Relaxed point defects in YCsSb2Ac2Te2 (R-3m)

Each is one defect in a periodic cell, named by the atoms that it adds and removes. Nearby atoms may have rearranged, and its site needn't be the most stable one. Unless it was free, the lattice is the bulk crystal's, which may come from another functional.

Te in place of one Cs atom (Ac14Cs6Sb14Te15Y7, charge -1), relaxed in r2SCAN+rVV10:
56
Lattice="-9.3867 -8.1291 0 2.3467 -12.1937 0 0 -2.7097 16.4916" pbc="T T T"
Y -7.024 -20.287 0.006
Y -7.025 -12.163 0.005
Y 0.019 -8.113 0.002
Y -2.325 -4.036 0.001
Sb -4.689 -5.4 1.64
Sb -7.033 -17.593 1.675
Sb -4.679 -13.515 1.652
Sb 0.021 -13.517 1.673
Sb -7.036 -9.461 1.678
Sb -2.348 -9.477 1.65
Sb 0.013 -5.377 1.659
Ac -2.346 -6.773 3.638
Ac -7.031 -14.858 3.679
Ac -2.343 -14.896 3.668
Ac -4.694 -10.82 3.693
Ac -0.028 -10.797 3.697
Ac -7.012 -6.732 3.687
Ac -0.007 -2.684 3.696
Te -4.704 -16.233 5.538
Te 0.012 -8.071 5.475
Te -2.341 -4.127 5.538
Te -7.062 -20.251 5.564
Te -2.373 -12.216 5.569
Te -7.052 -12.137 5.601
Te -4.677 -8.128 5.588
Cs -2.51 -17.634 8.249
Cs -0.187 -13.895 8.243
Cs -2.14 -9.512 8.198
Cs 0.091 -5.57 8.24
Cs -4.774 -13.621 8.25
Te 1.516 -10.882 8.287
Cs -7.161 -9.299 8.289
Te -4.657 -10.809 10.863
Te 0.095 -10.782 10.934
Te -2.336 -6.752 10.891
Te 0.005 -2.738 10.916
Te -4.635 -18.923 11.026
Te -7.015 -14.906 10.966
Te -2.382 -14.904 10.973
Ac -6.979 -20.331 12.795
Ac 0.009 -16.251 12.818
Ac -7.003 -12.175 12.792
Ac -2.332 -12.171 12.791
Ac -4.655 -8.119 12.812
Ac 0.024 -8.065 12.829
Ac -4.698 -16.25 12.856
Sb -7.044 -17.602 14.838
Sb -2.319 -17.597 14.847
Sb -4.661 -13.512 14.824
Sb 0.021 -13.518 14.808
Sb -7.012 -9.468 14.831
Sb -2.311 -9.472 14.823
Sb 0.022 -5.376 14.829
Y -4.692 -18.946 16.489
Y -2.326 -14.882 16.484
Y -4.681 -10.823 16.487

Sb in place of one Cs atom (Ac14Cs6Sb15Te14Y7, charge +2), loosely relaxed in r2SCAN+rVV10:
56
Lattice="-9.3867 -8.1291 0 2.3467 -12.1937 0 0 -2.7097 16.4916" pbc="T T T"
Y -4.686 -16.242 0.008
Y -7.057 -12.197 0.004
Y -2.345 -12.209 0.01
Y 2.335 -12.192 0.016
Y -4.691 -8.13 0.041
Y 0.014 -8.146 0.006
Y -2.34 -4.057 0.012
Sb -7.032 -17.613 1.619
Sb -0.011 -13.552 1.617
Sb -4.707 -13.546 1.622
Sb -7.043 -9.485 1.62
Sb -2.342 -9.495 1.617
Sb -4.693 -5.423 1.622
Sb -0.001 -5.43 1.618
Ac -7.047 -14.919 3.677
Ac -2.372 -14.918 3.671
Ac -4.694 -10.839 3.656
Ac 0.015 -10.835 3.685
Ac -7.049 -6.769 3.685
Ac -2.327 -6.789 3.666
Ac -0.001 -2.693 3.666
Te -7.046 -12.196 5.527
Te -2.351 -12.202 5.529
Te -4.688 -8.133 5.533
Te -2.351 -4.069 5.524
Te -7.041 -20.304 5.55
Te -4.727 -16.272 5.555
Te 0.018 -8.149 5.554
Cs -4.685 -13.557 8.141
Cs 0.043 -13.559 8.145
Cs -7.062 -9.492 8.141
Cs -0.037 -5.449 8.139
Cs -2.366 -17.583 8.152
Cs -2.331 -9.479 8.151
Sb -7.022 -17.592 9.526
Te -4.835 -18.906 10.795
Te -7.051 -15.031 10.793
Te 0.166 -10.762 10.791
Te -2.371 -14.863 10.874
Te -4.701 -10.831 10.888
Te -2.363 -6.813 10.88
Te 0.049 -2.715 10.884
Ac 0 -16.26 12.75
Ac -7.047 -20.41 12.931
Ac -4.62 -16.227 12.916
Ac -2.402 -12.227 12.854
Ac -7.039 -12.127 12.866
Ac -4.63 -8.161 12.861
Ac -0.066 -8.08 12.921
Sb -7.04 -17.612 14.752
Sb -2.33 -17.627 14.785
Sb -0.028 -13.56 14.792
Sb -4.699 -13.537 14.802
Sb -7.017 -9.482 14.813
Sb -2.356 -9.501 14.807
Sb 0 -5.395 14.795

Cs in place of one Te atom (Ac14Cs8Sb14Te13Y7, charge +3), loosely relaxed in r2SCAN+rVV10:
56
Lattice="-9.3867 -8.1291 0 2.3467 -12.1937 0 0 -2.7097 16.4916" pbc="T T T"
Sb -2.448 -9.428 1.631
Sb -0.006 -5.591 1.587
Sb -4.596 -5.377 1.632
Sb -7.039 -17.628 1.693
Sb -4.693 -13.547 1.721
Sb 0.018 -13.541 1.699
Sb -7.029 -9.48 1.691
Ac 0.017 -3.003 3.314
Ac -0.199 -10.714 3.411
Ac -6.847 -6.65 3.422
Ac -7.015 -14.939 3.715
Ac -2.322 -14.867 3.71
Ac -4.726 -10.84 3.723
Ac -2.351 -6.773 3.761
Te -4.713 -16.375 5.594
Te -2.194 -12.162 5.598
Te -7.162 -12.07 5.581
Te 0.045 -8.27 5.584
Te -4.85 -8.1 5.597
Te -2.205 -3.92 5.575
Cs -7.112 -20.707 6.056
Cs -4.709 -13.546 8.237
Cs -2.368 -9.458 8.266
Cs -0.007 -5.479 8.271
Cs -4.648 -5.4 8.264
Cs -7.029 -17.405 8.416
Cs -0.31 -13.698 8.494
Cs -6.755 -9.618 8.476
Te -4.699 -18.973 10.909
Te -0.001 -10.844 10.903
Te -2.351 -6.788 10.911
Te 0 -2.71 10.873
Te -2.421 -14.967 11.002
Te -7.032 -14.849 10.965
Te -4.613 -10.884 10.986
Ac -7.048 -20.343 12.794
Ac -4.739 -16.29 12.847
Ac 0.017 -16.293 12.81
Ac -7.041 -12.165 12.839
Ac -2.316 -12.232 12.849
Ac -4.689 -8.128 12.807
Ac -0.005 -8.13 12.798
Sb 0.011 -13.601 14.836
Sb -2.342 -9.494 14.824
Sb -7.05 -9.447 14.842
Sb 0.025 -5.43 14.845
Sb -7.064 -17.652 14.851
Sb -2.336 -17.612 14.854
Sb -4.705 -13.548 14.857
Y -0.019 -10.914 16.417
Y -4.714 -10.81 16.426
Y -2.321 -6.78 16.417
Y -4.687 -18.926 16.474
Y -6.999 -14.949 16.455
Y -2.387 -14.919 16.471
Y -9.374 -10.843 16.485

Cs in place of one Sb atom (Ac14Cs8Sb13Te14Y7, charge +4), relaxed in r2SCAN+rVV10:
56
Lattice="-9.3867 -8.1291 0 2.3467 -12.1937 0 0 -2.7097 16.4916" pbc="T T T"
Cs -7.042 -17.63 1.637
Sb -4.717 -13.611 1.677
Sb 0.011 -13.493 1.665
Sb -2.273 -9.475 1.675
Sb -7.081 -9.434 1.669
Sb -4.746 -5.442 1.666
Sb 0.041 -5.444 1.666
Ac -4.692 -10.836 3.62
Ac -2.379 -14.987 3.68
Ac -2.261 -6.757 3.671
Ac -0.054 -2.639 3.679
Ac -7.041 -14.522 3.956
Ac -0.33 -11.023 3.957
Ac -6.708 -6.97 3.959
Te -7.05 -20.194 5.472
Te -4.806 -16.333 5.477
Te 0.102 -8.182 5.474
Te -2.348 -4.068 5.556
Te -2.56 -12.343 5.693
Te -7.052 -11.933 5.694
Te -4.447 -8.248 5.689
Cs -2.369 -17.567 8.236
Cs 0.051 -13.602 8.229
Cs -0.02 -5.427 8.238
Cs -7.078 -17.603 8.251
Cs -4.793 -13.614 8.322
Cs -2.232 -9.551 8.315
Cs -7.022 -9.333 8.31
Te -4.762 -18.881 10.924
Te -7.071 -14.904 10.943
Te -2.356 -14.902 10.924
Te 0.016 -10.949 10.921
Te -4.683 -10.834 10.928
Te -2.352 -6.773 10.893
Te 0.089 -2.673 10.898
Ac 0.068 -16.216 12.667
Ac -0.011 -8.22 12.684
Ac -4.765 -8.083 12.678
Ac -7.029 -20.328 12.842
Ac -4.717 -16.216 12.8
Ac -7.007 -12.194 12.785
Ac -2.363 -12.223 12.789
Sb -2.194 -17.518 14.716
Sb -2.509 -9.395 14.717
Sb 0 -5.601 14.705
Sb -4.692 -13.543 14.853
Sb 0.071 -13.504 14.947
Sb -7.04 -17.695 14.953
Sb -7.107 -9.442 14.951
Y -0.016 -3.137 16.247
Y -4.325 -18.767 16.254
Y -0.359 -10.614 16.254
Y -7.02 -14.941 16.474
Y -2.318 -14.861 16.471
Y -4.743 -10.836 16.476
Y -2.345 -6.772 16.466

Cs in place of one Ac atom (Ac13Cs8Sb14Te14Y7, charge -2), relaxed in r2SCAN+rVV10:
56
Lattice="-9.3867 -8.1291 0 2.3467 -12.1937 0 0 -2.7097 16.4916" pbc="T T T"
Y -4.716 -16.248 0.027
Y -7.036 -12.219 0.027
Y 0.02 -8.115 0.028
Sb -7.052 -17.696 1.587
Sb -4.621 -13.521 1.594
Sb -7.026 -9.487 1.639
Sb -2.354 -9.473 1.64
Sb -4.701 -5.429 1.64
Sb -0.064 -5.38 1.597
Sb -0.001 -13.546 1.66
Ac -2.375 -14.927 3.667
Ac -4.724 -10.864 3.678
Ac -0.013 -10.8 3.669
Ac -2.311 -6.786 3.679
Ac -7.051 -6.734 3.678
Ac 0.034 -2.724 3.671
Cs -7.036 -14.902 3.924
Te -7.079 -20.284 5.545
Te -4.694 -8.13 5.521
Te -2.368 -12.244 5.551
Te -2.302 -4.06 5.551
Te -4.399 -16.436 5.758
Te -7.043 -11.856 5.757
Te -0.291 -8.292 5.756
Cs -7.041 -17.582 8.197
Cs -4.727 -13.567 8.193
Cs -0.002 -13.552 8.202
Cs 0.032 -5.428 8.2
Cs -2.511 -9.593 8.278
Cs -7.052 -9.274 8.276
Cs -4.51 -5.52 8.279
Te -4.685 -18.912 10.93
Te -7.043 -14.901 10.895
Te -2.351 -14.899 10.875
Te -4.738 -10.848 10.912
Te 0.005 -10.844 10.88
Te -2.303 -6.807 10.923
Te -0.001 -2.695 10.876
Ac -7.035 -20.322 12.809
Ac 0.003 -16.26 12.799
Ac -4.689 -16.229 12.824
Ac -7.058 -12.198 12.817
Ac -2.352 -12.193 12.801
Ac -4.692 -8.13 12.821
Ac 0.016 -8.148 12.823
Sb -7.033 -17.613 14.808
Sb -2.346 -17.614 14.783
Sb -4.699 -13.528 14.797
Sb -0.006 -13.545 14.771
Sb -7.034 -9.484 14.79
Sb -2.35 -9.494 14.786
Sb -0.004 -5.423 14.785
Y -2.329 -14.899 16.476
Y -4.693 -10.834 16.475
Y -2.354 -6.764 16.482
Y -0.006 -2.725 16.477

Y in place of one Te atom (Ac14Cs7Sb14Te13Y8, charge +3), relaxed in r2SCAN+rVV10:
56
Lattice="-9.3867 -8.1291 0 2.3467 -12.1937 0 0 -2.7097 16.4916" pbc="T T T"
Y -2.328 -12.179 0.008
Y -2.336 -4.075 0.026
Sb -6.944 -17.541 1.621
Sb -6.919 -9.448 1.609
Sb -2.355 -9.421 1.595
Sb 0.022 -5.484 1.631
Sb -4.693 -13.51 1.668
Sb -4.73 -5.464 1.692
Sb 0.053 -13.534 1.945
Ac 0.027 -10.438 3.435
Ac 0.377 -2.892 3.441
Ac -2.57 -15.032 3.578
Ac -4.626 -10.784 3.625
Ac -2.37 -6.757 3.647
Ac -6.997 -14.88 3.698
Ac -7.113 -6.846 3.685
Y 0.244 -13.421 5.011
Te -4.733 -16.356 5.621
Te -6.894 -12.167 5.607
Te -2.241 -12.119 5.628
Te -4.708 -8.102 5.559
Te -0.003 -8.039 5.597
Te -2.209 -4.03 5.627
Cs -7.066 -17.638 8.293
Cs -4.641 -13.576 8.318
Cs -7.027 -9.452 8.272
Cs -2.348 -9.39 8.317
Cs -4.659 -5.407 8.305
Cs 0.122 -5.398 8.332
Cs 0.014 -13.526 8.625
Te -4.678 -18.954 10.905
Te -6.992 -14.889 10.937
Te -4.657 -10.829 10.92
Te -2.306 -6.719 10.921
Te 0.064 -2.704 10.948
Te -2.314 -14.904 10.964
Te 0.023 -10.773 10.961
Ac -7.012 -20.309 12.802
Ac -4.65 -16.256 12.805
Ac 0.047 -16.243 12.841
Ac -6.991 -12.183 12.817
Ac -2.318 -12.172 12.819
Ac -4.658 -8.1 12.777
Ac 0.028 -8.071 12.808
Sb -7.001 -17.593 14.828
Sb -4.648 -13.543 14.843
Sb -7.013 -9.45 14.831
Sb -2.314 -9.439 14.83
Sb -2.285 -17.588 14.878
Sb 0.034 -13.555 14.88
Sb 0.013 -5.384 14.908
Y -4.648 -18.932 16.444
Y -6.984 -14.906 16.429
Y -4.66 -10.785 16.414
Y 0.043 -10.812 16.407
Y -9.326 -10.798 16.486

Y in place of one Te atom (Ac14Cs7Sb14Te13Y8, charge +5), loosely relaxed in r2SCAN+rVV10:
56
Lattice="-9.3867 -8.1291 0 2.3467 -12.1937 0 0 -2.7097 16.4916" pbc="T T T"
Sb -2.445 -9.366 1.545
Sb -6.946 -17.558 1.645
Sb -6.938 -9.446 1.623
Sb 0.041 -5.585 1.572
Sb -4.668 -5.426 1.645
Sb -4.705 -13.498 1.684
Sb 0.142 -13.488 2.031
Ac -0.128 -10.4 3.291
Ac 0.336 -3.062 3.322
Ac -2.534 -14.98 3.563
Ac -6.953 -6.747 3.574
Ac -6.978 -14.932 3.741
Ac -4.683 -10.774 3.658
Ac -2.366 -6.762 3.684
Y 0.413 -13.315 5.102
Te -4.668 -16.351 5.624
Te -6.979 -12.14 5.606
Te -2.135 -12.14 5.606
Te -4.717 -8.089 5.581
Te -0.006 -8.146 5.594
Te -2.175 -3.916 5.607
Cs -7.034 -17.521 8.344
Cs -4.641 -13.556 8.304
Cs -6.948 -9.498 8.344
Cs -2.346 -9.418 8.311
Cs -4.649 -5.407 8.306
Cs 0.086 -5.429 8.319
Cs -0.091 -13.601 8.652
Te -4.682 -18.957 10.931
Te -2.312 -6.731 10.944
Te -6.99 -14.865 10.982
Te -2.346 -14.93 11.017
Te -4.641 -10.832 10.966
Te 0.011 -10.781 10.957
Te 0.035 -2.711 10.958
Ac -7.028 -20.309 12.793
Ac -4.683 -16.278 12.824
Ac -7.005 -12.166 12.823
Ac -2.318 -12.178 12.825
Ac -4.667 -8.094 12.777
Ac 0.025 -8.071 12.807
Ac 0.044 -16.268 12.859
Sb -7.02 -17.609 14.844
Sb -7.032 -9.427 14.826
Sb -2.314 -9.445 14.839
Sb -2.282 -17.586 14.926
Sb 0.023 -13.586 14.896
Sb -4.659 -13.534 14.857
Sb 0.025 -5.382 14.929
Y 0.04 -10.862 16.347
Y -4.669 -18.918 16.427
Y -6.973 -14.919 16.401
Y -4.716 -10.763 16.36
Y -2.382 -14.878 16.46
Y -9.313 -10.787 16.484
Y -2.304 -6.796 16.465

Y in place of one Te atom (Ac14Cs7Sb14Te13Y8, charge +4, atomic moments summing to 0.3 μB), loosely relaxed in r2SCAN+rVV10:
56
Lattice="-9.3867 -8.1291 0 2.3467 -12.1937 0 0 -2.7097 16.4916" pbc="T T T"
Sb -6.942 -17.555 1.626
Sb -6.932 -9.45 1.611
Sb -2.409 -9.386 1.569
Sb 0.034 -5.541 1.603
Sb -4.695 -13.502 1.671
Sb -4.697 -5.438 1.669
Sb 0.106 -13.504 2.007
Ac -0.06 -10.414 3.343
Ac 0.352 -2.99 3.371
Ac -2.557 -15.005 3.572
Ac -4.656 -10.778 3.644
Ac -7.022 -6.788 3.621
Ac -6.984 -14.912 3.717
Ac -2.369 -6.759 3.671
Y 0.375 -13.336 5.102
Te -4.698 -16.352 5.627
Te -6.936 -12.157 5.605
Te -2.176 -12.137 5.621
Te -4.715 -8.098 5.579
Te -0.004 -8.099 5.595
Te -2.196 -3.954 5.621
Cs -7.052 -17.58 8.305
Cs -4.637 -13.565 8.305
Cs -6.994 -9.48 8.3
Cs -2.344 -9.407 8.307
Cs -4.652 -5.406 8.3
Cs 0.098 -5.412 8.316
Cs -0.047 -13.568 8.633
Te -4.683 -18.953 10.93
Te -2.307 -6.723 10.937
Te -6.99 -14.874 10.963
Te -2.329 -14.92 10.997
Te -4.649 -10.833 10.95
Te 0.013 -10.782 10.966
Te 0.045 -2.707 10.96
Ac -7.021 -20.31 12.805
Ac -4.672 -16.266 12.821
Ac -6.998 -12.178 12.826
Ac -2.324 -12.177 12.83
Ac -4.664 -8.098 12.777
Ac 0.026 -8.068 12.811
Ac 0.044 -16.258 12.861
Sb -7.012 -17.603 14.831
Sb -4.652 -13.539 14.847
Sb -7.021 -9.441 14.823
Sb -2.315 -9.44 14.829
Sb -2.282 -17.588 14.901
Sb 0.028 -13.568 14.884
Sb 0.02 -5.385 14.916
Y -4.659 -18.928 16.43
Y -6.977 -14.916 16.404
Y -4.693 -10.774 16.381
Y 0.039 -10.834 16.37
Y -2.358 -14.884 16.47
Y -9.322 -10.794 16.48
Y -2.323 -6.796 16.486

Y in place of one Sb atom (Ac14Cs7Sb13Te14Y8, charge +4), relaxed in r2SCAN+rVV10:
56
Lattice="-9.3867 -8.1291 0 2.3467 -12.1937 0 0 -2.7097 16.4916" pbc="T T T"
Y -2.345 -4.067 0.042
Y -7.002 -12.242 0.085
Y -2.334 -12.142 0.067
Y -4.75 -8.134 0.074
Y -7.029 -17.617 0.15
Sb -0.016 -13.572 1.707
Sb -4.643 -13.526 1.737
Sb -7.028 -9.523 1.721
Sb -2.382 -9.468 1.719
Sb -4.676 -5.41 1.719
Sb -0.025 -5.399 1.719
Ac -7.039 -14.895 3.742
Ac -0.017 -10.847 3.732
Ac -7.031 -6.778 3.749
Ac -2.334 -14.919 3.804
Ac -4.688 -10.837 3.788
Ac -2.341 -6.763 3.784
Ac -0.007 -2.704 3.792
Te -7.05 -20.28 5.582
Te -4.73 -16.273 5.589
Te -7.033 -12.236 5.602
Te -2.307 -12.175 5.61
Te 0.021 -8.151 5.569
Te -4.727 -8.102 5.6
Te -2.331 -4.078 5.643
Cs -7.025 -9.466 8.24
Cs -2.363 -9.469 8.25
Cs -7.088 -17.588 8.25
Cs -2.364 -17.574 8.259
Cs -4.682 -13.559 8.281
Cs 0.025 -13.584 8.254
Cs 0.028 -5.463 8.255
Te -4.748 -18.881 10.894
Te -0.061 -10.922 10.895
Te -2.352 -6.77 10.928
Te 0.1 -2.72 10.901
Te -7.044 -14.913 10.973
Te -2.331 -14.902 10.985
Te -4.7 -10.825 10.965
Ac -7.046 -20.324 12.664
Ac -0.023 -8.226 12.702
Ac -4.771 -8.06 12.704
Ac -2.251 -4.037 12.709
Ac -4.692 -16.218 12.83
Ac -6.999 -12.223 12.827
Ac -2.395 -12.205 12.828
Sb -2.174 -17.487 14.735
Sb -2.548 -9.388 14.731
Sb 0.031 -5.642 14.74
Sb -4.695 -13.552 14.881
Sb -7.044 -17.759 15.013
Sb 0.127 -13.481 15.027
Sb -7.165 -9.406 15.01
Y -0.516 -10.538 16.442
Y -0.003 -3.31 16.446
Y -4.182 -18.659 16.45

Y in place of one Sb atom (Ac14Cs7Sb13Te14Y8, charge +5, atomic moments summing to 0.3 μB), relaxed in r2SCAN+rVV10:
56
Lattice="-9.3867 -8.1291 0 2.3467 -12.1937 0 0 -2.7097 16.4916" pbc="T T T"
Y -2.342 -4.071 0.041
Y -7.024 -17.609 0.079
Y -7 -12.232 0.087
Y -2.336 -12.139 0.074
Y -4.75 -8.137 0.078
Sb -0.006 -13.563 1.708
Sb -4.655 -13.541 1.739
Sb -7.044 -9.506 1.722
Sb -2.371 -9.465 1.726
Sb -4.687 -5.411 1.717
Sb -0.014 -5.416 1.719
Ac -2.336 -14.93 3.803
Ac -7.038 -14.825 3.792
Ac -0.076 -10.882 3.78
Ac -4.691 -10.834 3.783
Ac -6.97 -6.81 3.796
Ac -2.331 -6.758 3.784
Ac -0.017 -2.702 3.787
Te 0.034 -8.16 5.543
Te -7.045 -20.27 5.554
Te -4.741 -16.28 5.567
Te -7.033 -12.198 5.619
Te -2.339 -12.193 5.622
Te -4.694 -8.116 5.618
Te -2.331 -4.078 5.632
Cs -7.089 -17.591 8.26
Cs -2.366 -17.562 8.273
Cs -4.691 -13.572 8.306
Cs 0.032 -13.589 8.263
Cs -2.353 -9.475 8.268
Cs -7.029 -9.448 8.261
Cs 0.022 -5.471 8.269
Te -4.75 -18.864 10.89
Te -0.064 -10.929 10.893
Te -2.353 -6.771 10.911
Te 0.115 -2.723 10.893
Te -7.045 -14.927 10.976
Te -2.326 -14.899 10.984
Te -4.708 -10.822 10.964
Ac -7.044 -20.327 12.632
Ac -0.039 -8.226 12.677
Ac -4.769 -8.048 12.678
Ac -2.242 -4.046 12.682
Ac -4.679 -16.207 12.822
Ac -6.997 -12.24 12.814
Ac -2.409 -12.201 12.813
Sb -2.152 -17.479 14.731
Sb -2.566 -9.38 14.726
Sb 0.032 -5.662 14.735
Sb -4.693 -13.548 14.895
Sb -7.045 -17.763 15.047
Sb -7.172 -9.407 15.037
Sb 0.13 -13.473 15.056
Y -4.15 -18.645 16.43
Y -0.548 -10.528 16.424
Y -0.011 -3.336 16.418

Y in place of one Sb atom (Ac14Cs7Sb13Te14Y8, charge +3, atomic moments summing to 0.7 μB), relaxed in r2SCAN+rVV10:
56
Lattice="-9.3867 -8.1291 0 2.3467 -12.1937 0 0 -2.7097 16.4916" pbc="T T T"
Y -2.348 -4.052 0.023
Y -6.997 -12.263 0.063
Y -2.327 -12.145 0.05
Y -4.76 -8.118 0.054
Y -7.148 -17.693 0.359
Sb 0.009 -13.556 1.702
Sb -4.626 -13.495 1.744
Sb -7.016 -9.539 1.72
Sb -2.357 -9.457 1.707
Sb -4.637 -5.408 1.719
Sb -0.027 -5.385 1.717
Ac -7.016 -14.903 3.677
Ac -7.032 -6.767 3.684
Ac -2.327 -14.911 3.791
Ac -0.048 -10.865 3.766
Ac -4.685 -10.823 3.78
Ac -2.336 -6.765 3.776
Ac 0.008 -2.702 3.783
Te -7.035 -20.272 5.577
Te -4.731 -16.285 5.573
Te -7.026 -12.266 5.584
Te -2.333 -12.19 5.634
Te -4.75 -8.081 5.588
Te 0.045 -8.145 5.563
Te -2.328 -4.075 5.647
Cs -7.088 -17.587 8.245
Cs -7.022 -9.477 8.225
Cs -2.369 -9.46 8.245
Cs -2.362 -17.576 8.262
Cs -4.686 -13.565 8.283
Cs 0.033 -13.578 8.257
Cs 0.033 -5.46 8.262
Te -4.753 -18.887 10.889
Te -0.035 -10.926 10.899
Te -2.339 -6.77 10.935
Te 0.09 -2.702 10.916
Te -7.038 -14.904 10.981
Te -2.335 -14.901 10.966
Te -4.694 -10.818 10.96
Ac -7.032 -20.319 12.748
Ac 0.075 -16.233 12.722
Ac -0.005 -8.239 12.72
Ac -4.782 -8.054 12.714
Ac -4.694 -16.232 12.844
Ac -7 -12.198 12.837
Ac -2.388 -12.212 12.82
Sb -2.198 -17.498 14.738
Sb -2.555 -9.379 14.713
Sb 0.039 -5.643 14.721
Sb -4.694 -13.545 14.873
Sb -7.039 -17.766 15.022
Sb 0.092 -13.493 14.999
Sb -7.17 -9.399 15.02
Y -0.489 -10.508 16.404
Y 0.039 -3.295 16.409
Y -4.255 -18.697 16.486

Y in place of one Cs atom (Ac14Cs6Sb14Te14Y8, charge +2), relaxed in r2SCAN+rVV10:
56
Lattice="-9.3867 -8.1291 0 2.3467 -12.1937 0 0 -2.7097 16.4916" pbc="T T T"
Y -4.689 -16.283 0.009
Y -7.043 -12.194 0.01
Y -2.343 -12.2 0.004
Y 2.328 -12.196 0.005
Y 0.008 -8.111 0.008
Y -2.352 -4.07 0.025
Sb -7.043 -17.62 1.68
Sb -4.706 -13.582 1.661
Sb -0.025 -13.552 1.689
Sb -7.055 -9.455 1.658
Sb -2.322 -9.486 1.661
Sb -4.683 -5.45 1.699
Sb 0.013 -5.404 1.704
Ac -4.699 -10.847 3.649
Ac -7.044 -14.919 3.746
Ac -2.423 -14.944 3.74
Ac -2.276 -6.815 3.74
Ac 0 -2.633 3.734
Ac 0.018 -10.832 3.753
Ac -7.053 -6.759 3.753
Te -7.053 -12.184 5.545
Te -2.357 -12.203 5.541
Te -4.682 -8.146 5.54
Te -2.351 -4.064 5.523
Te -7.039 -20.165 5.848
Te -4.848 -16.347 5.852
Te 0.16 -8.224 5.859
Cs -0.057 -13.66 8.206
Cs -4.644 -13.455 8.198
Cs -6.98 -9.58 8.202
Cs -2.458 -9.491 8.202
Cs -4.583 -5.416 8.205
Cs -0.064 -5.323 8.207
Y -7.04 -17.614 8.741
Te -4.913 -18.837 10.56
Te -7.051 -15.151 10.567
Te 0.241 -10.712 10.555
Te -2.36 -14.886 10.916
Te -4.688 -10.834 10.927
Te -2.344 -6.784 10.91
Te 0.014 -2.7 10.904
Ac -7.032 -20.334 12.801
Ac -4.694 -16.259 12.791
Ac 0.001 -16.257 12.791
Ac -7.044 -12.206 12.775
Ac -2.34 -12.193 12.785
Ac -4.694 -8.125 12.783
Ac -0.002 -8.127 12.794
Sb -7.04 -17.61 14.777
Sb -2.366 -17.622 14.783
Sb -4.686 -13.549 14.765
Sb 0 -13.518 14.78
Sb -7.044 -9.495 14.759
Sb -2.344 -9.469 14.762
Sb 0.012 -5.438 14.783
Y -4.685 -10.833 16.483

Ac in place of one Te atom (Ac15Cs7Sb14Te13Y7, charge +3), relaxed in r2SCAN+rVV10:
56
Lattice="-9.3867 -8.1291 0 2.3467 -12.1937 0 0 -2.7097 16.4916" pbc="T T T"
Sb -6.949 -17.555 1.586
Sb -6.921 -9.454 1.602
Sb -2.454 -9.362 1.572
Sb 0.028 -5.56 1.602
Sb -4.67 -13.524 1.702
Sb 0.059 -13.539 1.74
Sb -4.678 -5.419 1.711
Ac -0.081 -10.592 3.194
Ac 0.208 -2.901 3.257
Ac -2.34 -14.903 3.616
Ac -7.053 -6.788 3.624
Ac -6.975 -14.925 3.706
Ac -4.658 -10.792 3.665
Ac -2.332 -6.735 3.702
Te -7.049 -12.104 5.543
Te 0.053 -8.278 5.533
Te -4.625 -16.296 5.584
Te -2.052 -12.149 5.578
Te -4.699 -8.084 5.575
Te -2.114 -3.775 5.605
Ac 1.101 -12.808 5.837
Cs -4.656 -13.531 8.258
Cs -2.344 -9.426 8.275
Cs 0.074 -5.469 8.256
Cs -4.64 -5.391 8.28
Cs -6.971 -17.46 8.376
Cs -6.884 -9.505 8.363
Cs -0.455 -13.818 8.838
Te -4.692 -18.958 10.9
Te -7.01 -14.865 10.927
Te -4.644 -10.852 10.917
Te 0.001 -10.83 10.881
Te -2.319 -6.736 10.895
Te 0.007 -2.715 10.884
Te -2.486 -15.009 11.131
Ac -7.043 -20.328 12.77
Ac -7.022 -12.177 12.8
Ac -2.343 -12.189 12.841
Ac -4.676 -8.104 12.757
Ac 0.012 -8.106 12.773
Ac -4.77 -16.312 12.884
Ac 0.033 -16.284 12.855
Sb -7.053 -17.637 14.847
Sb -4.688 -13.531 14.839
Sb -7.031 -9.433 14.791
Sb -2.332 -9.449 14.798
Sb -2.306 -17.606 14.864
Sb 0.015 -13.57 14.85
Sb 0.027 -5.423 14.868
Y -6.974 -14.929 16.433
Y 0.002 -10.843 16.372
Y -4.713 -10.746 16.4
Y -4.638 -18.94 16.469
Y -2.378 -14.906 16.46
Y -9.321 -10.817 16.453
Y -2.342 -6.806 16.471

Ac in place of one Te atom (Ac15Cs7Sb14Te13Y7, charge +5), relaxed in r2SCAN+rVV10:
56
Lattice="-9.3867 -8.1291 0 2.3467 -12.1937 0 0 -2.7097 16.4916" pbc="T T T"
Y -9.319 -8.095 0.011
Sb -2.523 -9.334 1.53
Sb 0.037 -5.67 1.567
Sb -6.953 -17.584 1.675
Sb -4.691 -13.522 1.733
Sb -6.948 -9.448 1.656
Sb -4.635 -5.408 1.68
Sb 0.146 -13.493 1.973
Ac -0.223 -10.435 3.175
Ac 0.276 -3.122 3.217
Ac -2.427 -14.929 3.621
Ac -6.896 -6.711 3.554
Ac -4.713 -10.79 3.688
Ac -2.355 -6.772 3.723
Ac -6.972 -14.957 3.761
Ac 0.868 -13.016 5.33
Te -4.636 -16.338 5.624
Te -7.079 -12.109 5.595
Te -2.094 -12.134 5.595
Te 0.028 -8.285 5.583
Te -4.728 -8.093 5.599
Te -2.123 -3.866 5.599
Cs -4.664 -13.54 8.309
Cs -2.367 -9.43 8.333
Cs 0.078 -5.493 8.325
Cs -4.631 -5.406 8.325
Cs -7 -17.495 8.407
Cs -6.913 -9.518 8.403
Cs -0.22 -13.702 8.776
Te -4.686 -18.966 10.925
Te 0.004 -10.809 10.938
Te -2.314 -6.754 10.939
Te 0.029 -2.736 10.938
Te -6.994 -14.88 10.978
Te -4.652 -10.85 10.964
Te -2.396 -14.965 11.058
Ac -7.038 -20.334 12.777
Ac -4.704 -16.3 12.843
Ac -7.017 -12.181 12.824
Ac -2.331 -12.197 12.828
Ac -4.675 -8.109 12.774
Ac 0.021 -8.1 12.799
Ac 0.04 -16.292 12.858
Sb -2.326 -9.464 14.834
Sb -7.051 -9.425 14.825
Sb -7.022 -17.64 14.859
Sb -2.288 -17.603 14.933
Sb 0.015 -13.613 14.894
Sb -4.679 -13.538 14.869
Sb 0.028 -5.412 14.937
Y 0.024 -10.898 16.331
Y -6.958 -14.949 16.418
Y -4.752 -10.741 16.363
Y -4.658 -18.931 16.466
Y -2.399 -14.9 16.473
Y -2.305 -6.818 16.463
